Relaxed structures: I-42d CdSnP2(101) on P-3m1 Mg3Nb6O11(01-12)

2 cells of CdSnP2(101) on 1 of Mg3Nb6O11(01-12), with [010] along [2-1-10]; the film is strained by +2.0% and −1.2% in the plane and −0.5% along its normal. The learned potential PET-MAD placed the film on the substrate, for up to three pairs of terminations. DFT then relaxed up to 6 Å on each side of the interface, with the rest of the substrate held and the rest of the film rigid, and the same atoms of each slab alone.

The interface (20 Cd, 24 Mg, 48 Nb, 88 O, 40 P and 20 Sn atoms), relaxed in r2SCAN+rVV10:
240
Lattice="6.0312 0 0 0 12.8281 0 0 0 64" pbc="T T F"
O 4.225 0.015 6.784
O 5.873 7.954 7.198
O 2.778 7.932 7.491
Nb 3.429 1.432 7.622
O 1.883 2.595 7.612
O 4.618 2.851 7.792
Nb 1.235 9.325 7.924
Nb 4.45 9.065 8.004
Mg 0.029 6.268 8.105
O 2.998 10.579 8.116
Mg 3.07 4.145 8.319
Nb 4.797 11.733 8.595
Mg 0.264 2.422 8.781
O 1.617 5.458 8.797
O 4.422 5.559 8.81
Nb 1.49 11.806 8.911
O 0.117 0.468 9.208
O 3.104 0.518 9.259
Nb 2.966 6.944 9.446
O 1.402 8.349 9.759
O 4.494 8.432 9.866
Nb 6.012 9.901 10.224
O 3.022 3.51 10.269
O 0.043 3.499 10.428
O 4.596 11.351 10.683
O 1.434 11.304 10.846
Mg 3.026 1.653 10.91
Nb 1.637 4.954 10.893
Nb 4.412 4.954 10.881
O 6.023 6.278 11.275
Mg 5.998 12.726 11.32
Nb 1.611 7.584 11.812
Nb 4.392 7.57 11.824
O 1.402 1.269 11.902
O 4.625 1.274 11.911
Mg 3.078 10.943 11.913
O 6.011 9.032 12.242
O 3.016 9.022 12.383
Nb 0 2.677 12.509
O 1.508 4.152 12.86
O 4.523 4.152 12.86
Nb 3.016 5.627 13.21
O 0 12.11 13.337
O 3.016 12.083 13.489
O 1.603 7.03 13.803
O 4.428 7.03 13.803
Mg 0 10.186 13.827
Nb 1.398 0.706 13.914
Nb 4.634 0.706 13.914
O 3.016 2.025 14.376
Mg 3.016 8.439 14.376
Nb 1.398 3.345 14.837
Nb 4.634 3.345 14.837
Mg 0 6.692 14.924
O 1.603 9.849 14.948
O 4.428 9.849 14.948
O 3.016 4.795 15.262
O 0 4.769 15.415
Nb 3.016 11.252 15.541
O 1.508 12.727 15.891
O 4.523 12.727 15.891
Nb 0 1.374 16.242
O 3.016 7.856 16.368
O 0 7.83 16.52
O 1.413 2.776 16.834
O 4.619 2.776 16.834
Mg 3.016 5.933 16.858
Nb 1.618 9.28 16.946
Nb 4.413 9.28 16.946
Mg 0 4.186 17.407
O 0 10.6 17.407
Nb 1.618 11.919 17.868
Nb 4.413 11.919 17.868
Mg 3.016 2.439 17.956
O 1.413 5.595 17.98
O 4.619 5.595 17.98
O 0 0.542 18.294
O 3.016 0.515 18.446
Nb 0 6.998 18.572
O 1.508 8.473 18.923
O 4.523 8.473 18.923
Nb 3.016 9.948 19.273
O 0 3.603 19.399
O 3.016 3.576 19.552
Mg 0 1.679 19.89
O 1.603 11.351 19.866
O 4.428 11.351 19.866
Nb 1.398 5.027 19.977
Nb 4.634 5.027 19.977
O 3.016 6.346 20.439
Mg 3.016 12.76 20.439
Nb 1.398 7.666 20.9
Nb 4.634 7.666 20.9
O 1.603 1.342 21.011
O 4.428 1.342 21.011
Mg 0 11.014 20.987
O 3.016 9.116 21.325
O 0 9.09 21.477
Nb 3.016 2.744 21.604
O 1.508 4.22 21.954
O 4.523 4.22 21.954
Nb 0 5.695 22.305
O 3.016 12.178 22.431
O 0 12.151 22.583
O 1.413 7.097 22.898
O 4.619 7.097 22.898
Mg 3.016 10.254 22.921
Nb 1.618 0.773 23.009
Nb 4.413 0.773 23.009
O 0 2.093 23.47
Mg 0 8.507 23.47
Nb 1.618 3.412 23.931
Nb 4.413 3.412 23.931
Mg 3.016 6.76 24.019
O 1.413 9.916 24.043
O 4.619 9.916 24.043
O 0 4.863 24.357
O 3.016 4.836 24.509
Nb 0 11.319 24.635
O 1.508 12.794 24.986
O 4.523 12.794 24.986
Nb 3.016 1.441 25.336
O 0.012 7.92 25.472
O 3.028 7.869 25.667
O 1.604 2.853 25.928
O 4.413 2.853 25.926
Mg 0.011 5.993 25.989
Nb 4.646 9.343 26.046
Nb 1.409 9.339 26.053
Mg 2.998 4.285 26.515
O 3.024 10.658 26.501
Nb 1.405 11.989 26.938
Nb 4.63 11.987 26.945
Mg 6.016 2.514 27.03
O 4.409 5.675 27.089
O 1.609 5.718 27.169
O 0.004 0.582 27.425
O 3 0.597 27.355
Nb 3.02 7.092 27.732
O 4.579 8.526 28.032
O 1.537 8.556 28.081
Nb 0.027 10.036 28.366
O 2.998 3.734 28.479
O 0.011 3.734 28.557
Mg 2.899 1.804 28.925
O 1.392 11.494 28.978
O 4.658 11.471 28.975
Nb 4.494 5.109 29.093
Nb 1.625 5.081 29.185
Mg 6.006 0.119 29.411
O 0.053 6.49 29.472
O 4.596 1.491 29.774
O 1.238 1.532 29.91
Nb 4.487 7.828 30.01
Mg 3.02 11.167 30.027
Nb 1.695 7.831 30.177
O 0.043 9.212 30.346
O 3.154 9.267 30.336
Nb 5.856 2.708 30.567
O 1.055 4.143 30.886
P 3.171 6.005 30.972
Cd 3.211 3.9 32.382
Cd 0.097 10.082 32.507
P 4.831 1.941 32.736
Sn 2.992 0.014 32.849
P 1.768 8.299 32.804
Sn 6.01 6.494 33.034
P 4.56 11.161 34.03
P 1.521 4.657 34.082
Sn 0.249 2.612 34.704
Sn 3.307 9.03 34.658
P 1.834 0.702 35.08
P 4.796 7.111 35.209
Cd 3.237 5.221 35.919
Cd 0.279 11.66 35.914
P 4.756 3.23 36.593
P 1.767 9.649 36.554
Cd 3.228 1.28 37.214
Cd 0.212 7.694 37.214
P 1.732 5.739 37.908
P 4.747 12.153 37.908
Sn 0.225 3.817 38.523
Sn 3.241 10.231 38.523
P 1.675 1.873 39.179
P 4.691 8.287 39.179
Sn 3.24 6.343 39.833
Sn 0.225 12.757 39.833
P 4.746 4.42 40.45
P 1.73 10.834 40.45
Cd 3.23 2.465 41.145
Cd 0.214 8.879 41.145
P 4.808 0.543 41.797
P 1.792 6.957 41.797
Cd 0.212 5.036 42.451
Cd 3.228 11.45 42.451
P 1.732 3.082 43.145
P 4.747 9.496 43.145
Sn 0.225 1.159 43.76
Sn 3.241 7.573 43.76
P 4.691 5.629 44.416
P 1.675 12.043 44.416
Sn 3.24 3.685 45.07
Sn 0.225 10.099 45.07
P 4.746 1.762 45.687
P 1.73 8.177 45.687
Cd 0.214 6.221 46.382
Cd 3.23 12.635 46.382
P 1.792 4.299 47.034
P 4.808 10.713 47.034
Cd 0.212 2.378 47.688
Cd 3.228 8.792 47.688
P 1.732 0.424 48.382
P 4.747 6.838 48.382
Sn 3.241 4.915 48.997
Sn 0.225 11.329 48.997
P 4.691 2.971 49.653
P 1.675 9.385 49.653
Sn 3.24 1.027 50.307
Sn 0.225 7.441 50.307
P 1.73 5.519 50.923
P 4.746 11.933 50.923
Cd 0.214 3.564 51.618
Cd 3.23 9.978 51.618
P 1.742 1.636 52.283
P 4.823 8.04 52.3
Cd 3.263 6.07 52.899
Cd 0.059 12.614 53.005
P 1.726 10.666 53.471
P 4.777 4.154 53.632
Sn 0.4 8.688 54.152
Sn 3.07 2.401 54.315
P 4.378 0.344 54.953
P 1.833 6.723 54.961
Sn 3.003 11.103 55.582
Sn 0.056 4.906 55.715
Cd 4.123 7.041 56.243
P 5.24 9.675 56.241
Cd 0.417 0.675 56.383
P 1.665 2.94 56.363
P 0.814 10.957 57.163

The strained slab of I-42d CdSnP2(101) alone (20 Cd, 40 P and 20 Sn atoms), relaxed in r2SCAN+rVV10:
80
Lattice="6.0312 0 0 0 12.8281 0 0 0 40.32" pbc="T T F"
P 3.851 6.588 7.401
P 4.671 1.786 8.188
Cd 3.44 4.064 8.197
P 2.215 7.875 8.322
Cd 1.105 10.586 8.299
Sn 3.091 12.652 8.892
Sn 6.02 6.444 9.006
P 1.366 4.384 9.617
P 4.846 10.814 9.604
Sn 0.046 2.33 10.251
Sn 3.42 8.849 10.412
P 1.753 0.592 10.956
P 4.757 6.894 11.113
Cd 3.075 4.937 11.571
Cd 0.241 11.482 11.665
P 4.77 3.094 12.29
P 1.822 9.515 12.259
Cd 3.24 1.166 12.96
Cd 0.224 7.58 12.96
P 1.743 5.626 13.655
P 4.759 12.04 13.655
Sn 0.237 3.703 14.269
Sn 3.253 10.117 14.269
P 1.687 1.759 14.926
P 4.702 8.173 14.926
Sn 3.252 6.229 15.58
Sn 0.236 12.643 15.58
P 4.758 4.307 16.196
P 1.742 10.721 16.196
Cd 3.242 2.352 16.891
Cd 0.226 8.766 16.891
P 4.82 0.429 17.544
P 1.804 6.843 17.544
Cd 0.224 4.922 18.197
Cd 3.24 11.336 18.197
P 1.743 2.968 18.892
P 4.759 9.382 18.892
Sn 0.237 1.045 19.506
Sn 3.253 7.459 19.506
P 4.702 5.515 20.163
P 1.687 11.929 20.163
Sn 3.252 3.571 20.817
Sn 0.236 9.985 20.817
P 4.758 1.649 21.433
P 1.742 8.063 21.433
Cd 0.226 6.108 22.128
Cd 3.242 12.522 22.128
P 1.804 4.185 22.781
P 4.82 10.599 22.781
Cd 0.224 2.264 23.434
Cd 3.24 8.678 23.434
P 1.743 0.31 24.129
P 4.759 6.724 24.129
Sn 3.253 4.801 24.743
Sn 0.237 11.215 24.743
P 4.702 2.858 25.4
P 1.687 9.272 25.4
Sn 3.252 0.913 26.054
Sn 0.236 7.327 26.054
P 1.742 5.405 26.67
P 4.758 11.819 26.67
Cd 0.226 3.45 27.365
Cd 3.242 9.864 27.365
P 1.754 1.522 28.03
P 4.835 7.926 28.047
Cd 3.275 5.956 28.645
Cd 0.07 12.501 28.752
P 1.738 10.552 29.218
P 4.789 4.04 29.378
Sn 0.411 8.574 29.898
Sn 3.081 2.287 30.061
P 4.39 0.231 30.7
P 1.845 6.609 30.708
Sn 3.014 10.989 31.329
Sn 0.068 4.793 31.462
Cd 4.134 6.928 31.989
P 5.252 9.562 31.988
Cd 0.428 0.561 32.13
P 1.677 2.826 32.109
P 0.825 10.844 32.909

The interface (20 Cd, 24 Mg, 48 Nb, 88 O, 40 P and 20 Sn atoms), relaxed in r2SCAN+rVV10:
240
Lattice="6.0312 0 0 0 12.8281 0 0 0 64" pbc="T T F"
O 4.225 0.015 6.604
O 5.873 7.954 7.018
O 2.778 7.932 7.31
Nb 3.429 1.432 7.442
O 1.883 2.595 7.431
O 4.618 2.851 7.612
Nb 1.235 9.325 7.744
Nb 4.45 9.065 7.823
Mg 0.029 6.268 7.924
O 2.998 10.579 7.936
Mg 3.07 4.145 8.138
Nb 4.797 11.733 8.415
Mg 0.264 2.422 8.601
O 1.617 5.458 8.617
O 4.422 5.559 8.63
Nb 1.49 11.806 8.731
O 0.117 0.468 9.028
O 3.104 0.518 9.079
Nb 2.966 6.944 9.265
O 1.402 8.349 9.579
O 4.494 8.432 9.686
Nb 6.012 9.901 10.044
O 3.022 3.51 10.089
O 0.043 3.499 10.248
O 4.596 11.351 10.502
Mg 3.026 1.653 10.73
Nb 1.637 4.954 10.713
Nb 4.412 4.954 10.7
O 1.434 11.304 10.666
O 6.023 6.278 11.095
Mg 5.998 12.726 11.14
Nb 1.611 7.584 11.632
Nb 4.392 7.57 11.644
O 1.402 1.269 11.721
O 4.625 1.274 11.731
Mg 3.078 10.943 11.733
O 6.011 9.032 12.061
O 3.016 9.022 12.203
Nb 0 2.677 12.329
O 1.508 4.152 12.679
O 4.523 4.152 12.679
Nb 3.016 5.627 13.03
O 0 12.11 13.156
O 3.016 12.083 13.308
O 1.603 7.03 13.623
O 4.428 7.03 13.623
Mg 0 10.186 13.646
Nb 1.398 0.706 13.734
Nb 4.634 0.706 13.734
O 3.016 2.025 14.195
Mg 3.016 8.439 14.195
Nb 1.398 3.345 14.656
Nb 4.634 3.345 14.656
Mg 0 6.692 14.744
O 1.603 9.849 14.768
O 4.428 9.849 14.768
O 3.016 4.795 15.082
O 0 4.769 15.234
Nb 3.016 11.252 15.361
O 1.508 12.727 15.711
O 4.523 12.727 15.711
Nb 0 1.374 16.061
O 3.016 7.856 16.188
O 0 7.83 16.34
O 1.413 2.776 16.654
O 4.619 2.776 16.654
Mg 3.016 5.933 16.678
Nb 1.618 9.28 16.765
Nb 4.413 9.28 16.765
Mg 0 4.186 17.227
O 0 10.6 17.227
Nb 1.618 11.919 17.688
Nb 4.413 11.919 17.688
Mg 3.016 2.439 17.776
O 1.413 5.595 17.799
O 4.619 5.595 17.799
O 0 0.542 18.113
O 3.016 0.515 18.266
Nb 0 6.998 18.392
O 1.508 8.473 18.742
O 4.523 8.473 18.742
Nb 3.016 9.948 19.093
O 0 3.603 19.219
O 3.016 3.576 19.371
Mg 0 1.679 19.709
O 1.603 11.351 19.686
O 4.428 11.351 19.686
Nb 1.398 5.027 19.797
Nb 4.634 5.027 19.797
O 3.016 6.346 20.258
Mg 3.016 12.76 20.258
Nb 1.398 7.666 20.719
Nb 4.634 7.666 20.719
O 1.603 1.342 20.831
O 4.428 1.342 20.831
Mg 0 11.014 20.807
O 3.016 9.116 21.145
O 0 9.09 21.297
Nb 3.016 2.744 21.424
O 1.508 4.22 21.774
O 4.523 4.22 21.774
Nb 0 5.695 22.124
O 3.016 12.178 22.251
O 0 12.151 22.403
O 1.413 7.097 22.717
O 4.619 7.097 22.717
Mg 3.016 10.254 22.741
Nb 1.618 0.773 22.828
Nb 4.413 0.773 22.828
O 0 2.093 23.29
Mg 0 8.507 23.29
Nb 1.618 3.412 23.751
Nb 4.413 3.412 23.751
Mg 3.016 6.76 23.838
O 1.413 9.916 23.862
O 4.619 9.916 23.862
O 0 4.863 24.176
O 3.016 4.836 24.329
Nb 0 11.319 24.455
O 1.508 12.794 24.805
O 4.523 12.794 24.805
Nb 3.016 1.441 25.156
O 0.003 7.925 25.283
O 3.03 7.888 25.46
O 1.618 2.858 25.743
O 4.405 2.861 25.738
Mg 6.016 6.005 25.788
Nb 1.411 9.347 25.863
Nb 4.641 9.355 25.858
Mg 3.032 4.269 26.344
O 3.026 10.666 26.326
Mg 6.014 2.439 26.714
Nb 1.394 11.998 26.801
Nb 4.648 11.995 26.817
O 1.612 5.691 26.887
O 4.438 5.674 26.976
O 0.02 0.577 27.25
O 3.007 0.612 27.19
Nb 3.031 7.074 27.519
O 1.531 8.529 27.843
O 4.548 8.528 27.861
Nb 0.04 10.007 28.169
O 5.958 3.639 28.291
O 2.978 3.694 28.328
Mg 3.015 1.727 28.793
O 1.383 11.43 28.827
O 4.613 11.374 28.828
Nb 1.551 5.104 28.866
Nb 4.324 5.166 29.02
O 6.014 6.401 29.372
O 4.745 1.4 29.584
Mg 5.963 12.608 29.806
Nb 0.114 2.651 29.942
Nb 1.662 7.629 29.861
Nb 4.529 7.934 29.855
Mg 2.963 10.999 29.913
O 1.431 1.268 29.974
O 0.124 9.042 30.064
O 3.074 9.062 30.285
O 1.272 4.046 30.575
P 4.487 3.784 31.403
Cd 2.998 5.753 31.481
Cd 3.07 1.789 32.28
P 4.675 12.687 32.323
P 1.104 6.972 32.543
Sn 2.775 10.963 32.782
Sn 6.006 4.761 33.158
P 4.423 9.031 33.315
P 1.313 2.688 33.795
Sn 5.987 0.618 34.339
Sn 2.954 7.342 34.369
P 1.521 11.581 34.917
P 4.372 5.307 34.988
Cd 5.827 9.69 35.431
Cd 2.987 3.264 35.672
P 4.517 1.311 36.267
P 1.437 7.821 36.298
Cd 5.957 5.821 36.924
Cd 2.941 12.235 36.924
P 1.445 3.866 37.619
P 4.46 10.28 37.619
Sn 5.97 1.944 38.233
Sn 2.954 8.358 38.233
P 1.388 0 38.89
P 4.404 6.414 38.89
Sn 2.953 4.47 39.544
Sn 5.969 10.884 39.544
P 4.459 2.547 40.16
P 1.443 8.961 40.16
Cd 2.943 0.592 40.855
Cd 5.959 7.006 40.855
P 1.505 5.084 41.508
P 4.521 11.498 41.508
Cd 5.957 3.163 42.161
Cd 2.941 9.577 42.161
P 1.445 1.209 42.856
P 4.46 7.623 42.856
Sn 2.954 5.7 43.47
Sn 5.97 12.114 43.47
P 4.404 3.756 44.127
P 1.388 10.17 44.127
Sn 2.953 1.812 44.781
Sn 5.969 8.226 44.781
P 1.443 6.304 45.397
P 4.459 12.718 45.397
Cd 5.959 4.349 46.092
Cd 2.943 10.763 46.092
P 1.505 2.426 46.745
P 4.521 8.84 46.745
Cd 5.957 0.505 47.398
Cd 2.941 6.919 47.398
P 4.46 4.965 48.093
P 1.445 11.379 48.093
Sn 2.954 3.042 48.707
Sn 5.97 9.456 48.707
P 4.404 1.098 49.364
P 1.388 7.513 49.364
Sn 5.969 5.568 50.018
Sn 2.953 11.982 50.018
P 1.443 3.646 50.634
P 4.459 10.06 50.634
Cd 5.959 1.691 51.329
Cd 2.943 8.105 51.329
P 4.497 6.169 51.955
P 1.521 12.593 52.005
Cd 5.984 10.634 52.613
Cd 2.857 4.352 52.704
P 4.398 2.332 53.281
P 1.432 8.659 53.308
Sn 5.926 6.731 53.935
Sn 3.015 0.331 53.979
P 4.439 11.195 54.608
Sn 0.267 2.817 54.77
P 1.453 4.954 54.837
Sn 2.937 9.229 55.271
P 4.281 7.143 55.841
P 1.632 1.127 55.954
Cd 0.4 11.734 56.12
Cd 6.018 8.495 56.911
P 1.813 10.014 57.377

The strained slab of I-42d CdSnP2(101) alone (20 Cd, 40 P and 20 Sn atoms), relaxed in r2SCAN+rVV10:
80
Lattice="6.0312 0 0 0 12.8281 0 0 0 40.32" pbc="T T F"
P 4.839 4.032 6.89
Cd 3.029 5.561 7.356
Cd 3.434 2.329 8.17
P 4.659 0.1 8.336
P 1.288 6.895 8.433
Sn 5.964 4.813 9
P 4.488 9.09 9.456
Sn 3.322 11.236 9.551
P 1.436 2.851 9.67
Sn 0.006 0.896 10.304
Sn 2.926 7.299 10.341
P 4.463 5.375 10.975
P 1.386 11.717 11
Cd 5.887 9.694 11.581
Cd 2.981 3.404 11.665
P 4.553 1.446 12.282
P 1.5 7.874 12.324
Cd 5.973 5.936 12.956
Cd 2.957 12.35 12.956
P 1.461 3.982 13.65
P 4.477 10.396 13.65
Sn 5.986 2.059 14.265
Sn 2.97 8.473 14.265
P 1.405 0.116 14.922
P 4.42 6.53 14.922
Sn 2.97 4.585 15.575
Sn 5.986 10.999 15.575
P 4.476 2.663 16.192
P 1.46 9.077 16.192
Cd 2.96 0.708 16.887
Cd 5.975 7.122 16.887
P 1.522 5.199 17.54
P 4.537 11.613 17.54
Cd 5.973 3.278 18.193
Cd 2.957 9.692 18.193
P 1.461 1.324 18.887
P 4.477 7.738 18.887
Sn 2.97 5.816 19.502
Sn 5.986 12.23 19.502
P 4.42 3.872 20.159
P 1.405 10.286 20.159
Sn 2.97 1.927 20.812
Sn 5.986 8.341 20.812
P 4.476 0.005 21.429
P 1.46 6.419 21.429
Cd 5.975 4.464 22.124
Cd 2.96 10.878 22.124
P 1.522 2.542 22.776
P 4.537 8.956 22.776
Cd 5.973 0.62 23.43
Cd 2.957 7.035 23.43
P 4.477 5.08 24.125
P 1.461 11.494 24.125
Sn 2.97 3.158 24.739
Sn 5.986 9.572 24.739
P 4.42 1.214 25.395
P 1.405 7.628 25.395
Sn 5.986 5.684 26.049
Sn 2.97 12.098 26.049
P 1.46 3.761 26.666
P 4.476 10.175 26.666
Cd 5.975 1.806 27.361
Cd 2.96 8.22 27.361
P 4.513 6.285 27.987
P 1.538 12.709 28.037
Cd 6 10.75 28.645
Cd 2.874 4.468 28.736
P 4.415 2.447 29.313
P 1.449 8.774 29.34
Sn 3.032 0.446 30.011
Sn 5.943 6.846 29.966
P 4.455 11.31 30.639
Sn 0.283 2.932 30.801
P 1.469 5.07 30.869
Sn 2.953 9.344 31.303
P 4.297 7.258 31.872
P 1.649 1.243 31.986
Cd 0.417 11.85 32.152
Cd 0.003 8.611 32.943
P 1.83 10.129 33.409
